Relaxed structures from a DFT study of an O vacancy near the interface of amorphous Al2O3 on amorphous InGaZnO4

They can include metastable forms and reference structures, such as a clean host or a free molecule. Learned potentials proposed many of the starting structures, and made any amorphous part.

A periodic cell (Al52Ga20In20O157Zn20, charge +1, net moment 1 μB), relaxed in HSE06:
269
Lattice="11 0 0 0 11 0 0 0 25.6374" pbc="T T T"
Ga 8.325 3.732 0.275
O 7.566 9.452 0.297
O 0.329 9.915 0.276
In 2.556 3.92 0.441
Zn 6.811 0.205 0.523
O 5.703 7.124 0.625
Zn 3.651 0.687 0.658
O 8.958 5.329 1.034
In 3.567 7.323 1.012
Ga 5.716 5.235 1.08
In 10.94 6.136 1.137
O 1.445 7.72 1.12
In 9.432 9.087 1.1
O 5.857 3.182 1.165
O 3.855 5.297 1.308
O 3.042 2.262 1.64
O 9.089 2.676 1.576
Zn 10.982 2.887 1.636
O 0.418 0.976 1.728
Zn 1.599 9.635 1.837
O 5.26 0.262 1.981
O 0.889 4.483 2.182
Ga 5.713 1.992 2.511
O 9.709 7.479 2.513
O 8.898 10.452 2.631
O 6.363 5.588 2.878
Zn 8.45 5.741 2.898
O 4.276 7.842 2.953
Ga 10.457 0.284 3.118
Ga 2.842 2.003 3.424
Zn 8.762 2.755 3.483
O 0.483 9.685 3.48
In 4.318 9.909 3.471
O 7.131 1.747 3.627
O 1.155 6.709 3.694
O 4.613 2.597 3.887
Ga 10.809 7.933 3.935
O 2.874 0.295 4.045
Zn 5.025 4.635 4.023
Ga 1.359 4.854 3.953
O 9.183 4.468 4.219
In 6.09 7.376 4.241
Zn 2.968 7.108 4.268
O 6.168 9.446 4.252
O 10.06 1.473 4.434
O 1.66 2.974 4.367
In 7.665 10.87 4.414
O 3.226 5.159 4.543
O 7.934 6.943 5.047
Zn 1.65 10.081 5.032
O 3.102 8.816 5.148
Ga 5.655 2.313 5.541
O 6.2 4.086 5.505
Zn 0.047 2.787 5.62
O 10.706 8.066 5.725
O 0.791 4.827 5.824
In 8.224 5.011 5.934
O 8.912 10.137 5.878
O 6.647 0.884 6.037
O 5.108 6.799 6.046
In 2.721 3.95 6.311
O 4.072 2.23 6.552
Zn 0.316 6.469 6.683
In 8.755 8.197 6.692
O 0.988 10.652 6.771
In 3.984 8.251 6.964
Zn 2.713 0.848 7.124
O 9.703 2.494 7.132
In 9.943 0.391 7.15
O 1.432 2.477 7.161
Zn 5.612 5.354 7.377
O 9.433 6.234 7.351
O 4.234 10.34 7.353
O 1.847 7.56 7.58
O 7.419 4.448 7.776
O 7.023 8.771 7.814
In 6.408 10.808 7.79
O 3.947 4.447 7.913
Ga 0.921 9.145 7.87
O 8.363 0.377 8.544
In 8.024 2.573 8.543
Ga 4.339 2.694 8.514
O 10.192 8.9 8.459
O 6.017 1.903 8.637
In 0.216 3.04 8.778
Zn 8.549 5.535 8.996
O 3.288 1.139 9.087
O 4.226 8.276 9.07
Ga 3.884 10.169 9.237
O 10.883 0.981 9.303
O 5.886 6.066 9.278
O 1.984 9.693 9.345
O 9.44 3.838 9.633
Zn 2.263 7.522 9.577
In 6.311 8.104 9.657
O 5.646 10.406 9.907
Zn 1.598 0.482 10.011
O 1.611 3.904 10.011
Ga 9.985 7.961 10.079
O 8.318 7.092 10.2
O 4.459 3.41 10.344
Ga 4.69 5.265 10.398
O 0.463 6.943 10.394
In 9.332 0.251 10.525
Zn 5.991 1.377 10.564
O 7.916 1.791 10.701
O 3.19 6.379 10.798
Ga 2.808 3.011 11.169
O 9.742 9.378 11.289
O 2.073 1.398 11.601
In 1.185 5.349 11.621
In 9.138 3.105 11.71
O 3.405 9.34 11.837
O 5.409 5.909 12.045
Zn 7.5 6.388 11.985
Ga 4.216 7.499 11.998
O 5.914 8.436 11.983
O 5.192 1.231 12.281
O 10.944 3.707 12.299
Zn 5.042 10.32 12.323
O 10.082 1.037 12.466
O 2.808 4.208 12.533
O 8.09 4.671 12.478
Ga 0.881 1.242 12.967
Ga 9.805 8.932 13.093
O 8.297 7.801 13.245
Ga 2.292 9.122 13.315
O 0.542 8.286 13.423
Zn 4.329 4.859 13.454
O 3.246 7.365 13.526
Ga 5.95 2.027 13.707
O 0.592 5.627 13.653
O 7.814 2.213 13.779
Ga 6.68 8.465 13.808
O 1.501 10.757 13.868
O 5.872 3.829 14.036
Al 0.051 4.016 14.1
Al 7.726 4.103 14.104
O 6.257 10.217 14.078
O 0.827 2.42 14.332
O 9.515 10.011 14.552
Al 0.644 6.999 14.657
In 9.29 1.115 14.804
O 9.413 3.848 14.866
O 7.443 5.612 15.078
O 3.076 9.249 15.106
O 5.726 7.631 15.245
O 4.116 5.71 15.348
Al 3.623 7.526 15.336
O 5.334 1.471 15.397
O 10.186 7.276 15.593
Al 1.906 10.459 15.619
Al 6.185 10.948 15.688
O 3.056 3.399 15.797
O 1.962 6.784 15.76
Al 5.809 5.731 15.857
O 0.67 4.263 16.021
Al 9.816 9.018 16.018
Al 1.377 2.518 16.067
Al 2.446 5.053 16.076
Al 8.631 6.526 16.07
O 7.83 0.334 16.231
O 2.218 1.003 16.303
Al 4.591 2.787 16.409
O 8.18 8.294 16.35
O 0.441 9.698 16.377
O 10.492 1.892 16.479
Al 9.791 3.593 16.682
O 5.729 4.138 16.797
O 5.524 9.771 16.807
Al 6.51 8.248 16.949
O 8.933 5.177 17.209
O 8.061 2.842 17.253
O 3.949 7.684 17.289
O 6.661 6.423 17.382
Al 7.274 4.362 17.632
O 2.718 10.188 17.716
Al 7.9 1.181 17.785
O 2.506 5.218 17.846
Al 4.174 9.33 17.847
O 4.28 1.958 17.921
O 1.523 2.598 18.049
Al 2.625 1.07 18.138
Al 0.975 9.607 18.089
Al 2.719 6.888 18.32
O 10.323 3.543 18.501
O 6.481 0.561 18.644
O 1.371 7.968 18.559
O 10.203 9.123 18.6
Al 10.884 1.816 18.66
Al 1.155 4.319 18.657
O 6.736 8.522 18.725
O 0.857 0.23 18.847
O 9.318 0.851 18.776
O 0.13 5.769 18.919
Al 9.463 5.08 19.22
Al 7.214 6.815 19.161
O 7.472 4.78 19.34
O 8.952 6.862 19.336
Al 10.703 7.467 19.291
Al 5.114 1.542 19.459
O 4.551 9.373 19.632
Al 9.495 10.338 19.669
Al 6.381 10.002 19.789
O 3.338 0.915 19.88
O 3.468 6.761 19.926
O 1.904 4.254 20.342
O 5.998 2.837 20.426
O 5.962 6.423 20.365
O 0.462 1.941 20.463
O 7.999 10.178 20.495
Al 0.973 0.224 20.737
Al 4.849 7.793 20.73
Al 6.163 4.654 20.787
O 5.577 0.392 20.877
O 2.061 9.776 20.853
Al 3.744 10.496 20.918
O 9.779 4.733 20.95
Al 2.962 5.503 21.044
O 0.109 7.502 21.02
O 10.436 10.418 21.116
Al 1.329 3.018 21.479
O 6.191 8.823 21.472
O 4.386 4.603 21.627
Al 6.621 1.702 21.781
Al 0.067 5.801 21.813
Al 1.671 8.186 21.771
O 3.617 8.243 22.006
O 1.836 6.299 22.144
Al 7.619 9.624 22.119
O 8.29 2.357 22.231
O 7.205 4.875 22.301
Al 8.882 4.201 22.384
O 2.714 2.456 22.503
O 1.02 0.478 22.563
O 0.469 3.999 22.631
O 3.866 10.921 22.723
Al 4.159 3.388 22.891
Al 10.624 10.251 22.89
O 7.032 0.123 22.98
O 9.07 9.078 23
O 5.649 2.464 23.078
O 9.815 5.947 23.11
Al 2.499 0.855 23.319
O 0.789 8.869 23.291
O 5.049 6.465 23.616
Al 4.181 7.939 23.623
Al 5.376 10.821 23.635
Al 6.593 5.763 23.713
Al 8.717 1.706 23.844
Al 9.301 7.469 23.777
O 10.019 0.526 24.202
O 9.337 3.53 24.187
O 7.606 7.156 24.213
Al 0.113 3.938 24.314
O 5.404 9.144 24.251
O 4.072 3.486 24.659
O 2.883 8.1 24.791
O 2.215 0.515 25.001
Al 5.756 2.69 24.959
Al 1.068 8.425 25.021
O 5.205 0.853 25.071
O 7.515 1.944 25.148
O 6.69 4.57 25.077
O 1.005 5.15 25.214
O 10.289 7.693 25.247
Al 6.571 8.198 25.212
O 0.635 2.579 25.32
Al 0.482 0.744 25.516

A periodic cell (Al52Ga20In20O157Zn20), relaxed in HSE06:
269
Lattice="11 0 0 0 11 0 0 0 25.6374" pbc="T T T"
O 7.582 9.431 0.246
Ga 8.304 3.764 0.29
O 0.353 9.921 0.275
In 2.54 3.839 0.466
O 5.675 7.117 0.604
Zn 6.952 0.222 0.654
Zn 3.533 0.484 0.772
In 3.531 7.269 0.997
In 9.447 9.108 1.044
O 5.846 3.209 1.148
Ga 5.702 5.234 1.055
O 8.976 5.339 1.072
O 1.437 7.736 1.135
In 10.954 6.149 1.172
O 3.839 5.247 1.288
O 9.047 2.694 1.604
Zn 10.945 2.914 1.629
O 0.355 1.006 1.713
O 3.067 2.168 1.696
Zn 1.703 9.712 1.816
O 0.906 4.475 2.178
O 5.764 0.3 2.261
O 9.651 7.55 2.491
O 8.78 10.586 2.451
Ga 5.758 2.112 2.551
O 6.341 5.582 2.843
Zn 8.415 5.828 2.923
O 4.188 7.734 2.943
Ga 10.357 0.289 3.06
In 4.083 9.926 3.282
O 0.425 9.737 3.428
Ga 2.826 2.022 3.5
Zn 8.818 2.851 3.521
O 1.02 6.702 3.669
O 7.124 2.041 3.79
O 4.586 2.691 3.882
Ga 10.745 8.005 3.91
Zn 4.969 4.695 3.983
Ga 1.316 4.873 3.971
In 7.293 10.892 4.088
O 9.267 4.558 4.239
Zn 2.837 7.123 4.215
In 5.942 7.382 4.21
O 5.858 9.43 4.272
O 2.913 0.43 4.369
O 1.593 3.026 4.361
O 10.089 1.451 4.46
O 3.181 5.199 4.559
O 7.83 6.932 4.935
Zn 1.555 10.166 5.035
O 2.91 8.809 5.092
O 8.669 10.066 5.445
Ga 5.705 2.423 5.488
O 6.162 4.229 5.507
Zn 0.125 2.951 5.688
O 10.585 8.136 5.699
O 6.563 0.889 5.926
O 0.837 4.936 5.899
In 8.202 5.041 5.917
O 5.035 6.865 6.071
In 9.714 0.53 6.433
In 2.768 4.089 6.399
In 8.6 8.233 6.506
O 4.155 2.39 6.584
Zn 0.247 6.583 6.699
O 0.741 10.738 6.711
In 3.842 8.325 6.884
Zn 2.792 0.964 6.984
O 9.731 2.584 7.024
O 1.507 2.543 7.176
O 9.344 6.34 7.322
O 4.141 10.417 7.257
Zn 5.618 5.429 7.358
O 1.691 7.73 7.603
In 6.361 10.836 7.656
O 7.418 4.446 7.759
O 7.036 8.827 7.776
Ga 0.796 9.347 7.932
O 3.984 4.538 8.017
O 8.429 0.425 8.124
In 8.085 2.567 8.48
Ga 4.411 2.739 8.55
O 6.083 1.903 8.649
O 10.12 9.087 8.681
In 0.249 3.018 8.805
Zn 8.539 5.529 8.981
O 4.178 8.352 8.978
O 3.334 1.188 9.09
Ga 3.87 10.255 9.145
O 5.91 6.139 9.252
O 1.97 9.801 9.347
O 10.963 1.126 9.607
O 9.429 3.801 9.6
Zn 2.256 7.63 9.559
In 6.273 8.163 9.619
O 5.686 10.39 9.758
In 9.375 10.91 9.949
O 1.682 3.912 9.991
Zn 1.683 0.547 10.149
O 8.325 7.057 10.215
Ga 9.979 7.914 10.162
Ga 4.694 5.314 10.344
O 4.524 3.453 10.361
O 0.491 6.949 10.395
Zn 6.14 1.239 10.544
O 8.095 1.48 10.576
O 3.221 6.46 10.752
Ga 2.873 3.041 11.175
O 9.742 9.382 11.323
In 1.227 5.36 11.581
O 2.195 1.442 11.739
In 9.19 2.835 11.695
O 5.89 8.501 11.949
O 3.377 9.372 11.883
O 5.447 5.943 12.008
Zn 7.539 6.261 11.956
Ga 4.226 7.533 11.99
O 5.283 1.218 12.244
O 10.942 3.722 12.166
O 8.138 4.511 12.401
Zn 4.992 10.339 12.427
O 2.857 4.291 12.491
O 10.161 1.157 12.839
Ga 0.987 1.303 13.113
Ga 9.794 8.917 13.11
O 8.294 7.742 13.208
Zn 4.365 4.914 13.436
O 0.552 8.267 13.444
Ga 2.284 9.12 13.364
O 3.283 7.349 13.531
Ga 5.951 2.044 13.706
O 0.618 5.591 13.659
O 7.801 2.195 13.82
Ga 6.687 8.431 13.763
Al 0.012 3.988 13.916
O 5.885 3.849 14.014
O 1.537 10.767 13.958
Al 7.774 4.061 14.068
O 6.25 10.18 14.085
O 1.044 2.637 14.353
O 9.493 9.924 14.592
Al 0.666 6.961 14.665
In 9.311 1.054 14.807
O 9.491 3.869 14.847
O 7.483 5.571 15.052
O 3.099 9.22 15.133
O 5.758 7.604 15.229
Al 3.659 7.5 15.344
O 5.331 1.447 15.386
O 4.151 5.693 15.367
O 10.213 7.221 15.607
Al 1.948 10.433 15.701
Al 6.197 10.925 15.684
Al 5.85 5.676 15.842
O 1.991 6.753 15.761
O 3.089 3.401 15.88
Al 9.84 8.958 16.044
Al 1.405 2.534 16.123
Al 2.499 5.05 16.143
Al 8.655 6.473 16.073
O 7.838 0.291 16.237
O 2.243 1.005 16.333
O 10.54 1.877 16.414
Al 4.611 2.747 16.44
O 0.716 4.264 16.393
O 8.21 8.232 16.383
O 0.458 9.659 16.41
Al 9.859 3.571 16.684
O 5.769 4.085 16.788
O 5.544 9.747 16.808
Al 6.526 8.211 16.94
O 8.095 2.784 17.235
O 8.936 5.125 17.213
O 3.977 7.671 17.305
O 6.667 6.385 17.372
Al 7.306 4.291 17.631
O 2.727 10.158 17.706
Al 7.925 1.135 17.788
O 4.311 1.91 17.949
O 2.604 5.225 17.906
Al 4.2 9.316 17.858
O 1.54 2.535 18.127
Al 0.979 9.57 18.123
Al 2.641 1.043 18.174
Al 2.764 6.888 18.363
O 10.297 3.478 18.54
Al 1.136 4.319 18.514
O 1.391 7.937 18.591
O 10.207 9.076 18.621
O 6.51 0.522 18.665
Al 10.907 1.789 18.74
O 6.75 8.485 18.724
O 9.347 0.801 18.774
O 0.873 0.185 18.887
O 0.108 5.742 18.876
Al 9.467 5.029 19.233
Al 7.214 6.77 19.151
O 7.47 4.717 19.339
Al 10.7 7.419 19.299
O 8.945 6.812 19.358
Al 5.133 1.486 19.488
O 4.567 9.338 19.641
Al 9.503 10.297 19.689
Al 6.4 9.953 19.803
O 3.361 0.859 19.906
O 3.485 6.754 19.973
O 1.858 4.263 20.317
O 5.967 6.373 20.358
O 0.452 1.892 20.519
O 6 2.781 20.469
O 8.009 10.161 20.526
Al 0.985 0.18 20.77
Al 6.165 4.606 20.785
Al 4.87 7.754 20.752
O 5.589 0.332 20.896
O 2.07 9.739 20.873
O 9.78 4.699 20.968
Al 2.956 5.46 21.037
O 0.119 7.451 21.025
Al 3.766 10.439 20.965
O 10.446 10.371 21.133
Al 1.326 3.026 21.46
O 6.223 8.764 21.468
O 4.382 4.551 21.626
Al 6.611 1.638 21.823
Al 0.085 5.761 21.825
Al 1.679 8.152 21.783
O 3.641 8.267 22.015
Al 7.608 9.602 22.15
O 1.861 6.279 22.16
O 8.274 2.324 22.262
O 7.197 4.837 22.304
Al 8.873 4.17 22.394
O 2.701 2.438 22.487
O 1.022 0.425 22.591
O 0.484 3.993 22.644
O 3.879 10.92 22.771
Al 4.154 3.345 22.901
Al 10.626 10.219 22.907
O 7.006 0.086 23.023
O 9.073 9.062 23.016
O 5.612 2.362 23.129
O 9.828 5.919 23.128
Al 2.495 0.853 23.327
O 0.784 8.831 23.296
O 5.043 6.441 23.584
Al 4.18 7.919 23.629
Al 6.59 5.749 23.703
Al 5.361 10.822 23.742
Al 9.306 7.446 23.78
Al 8.711 1.703 23.879
O 10.011 0.521 24.223
O 9.33 3.523 24.204
O 7.603 7.142 24.196
Al 0.106 3.973 24.325
O 5.393 9.116 24.258
O 4.057 3.441 24.669
O 2.874 8.069 24.786
O 2.19 0.561 25.002
Al 5.706 2.6 25.011
Al 1.068 8.409 25.032
O 6.709 4.59 25.082
O 5.164 0.779 25.237
O 7.497 1.925 25.169
O 1.012 5.16 25.235
O 10.295 7.683 25.244
Al 6.57 8.184 25.206
O 0.625 2.605 25.331
Al 0.465 0.756 25.511
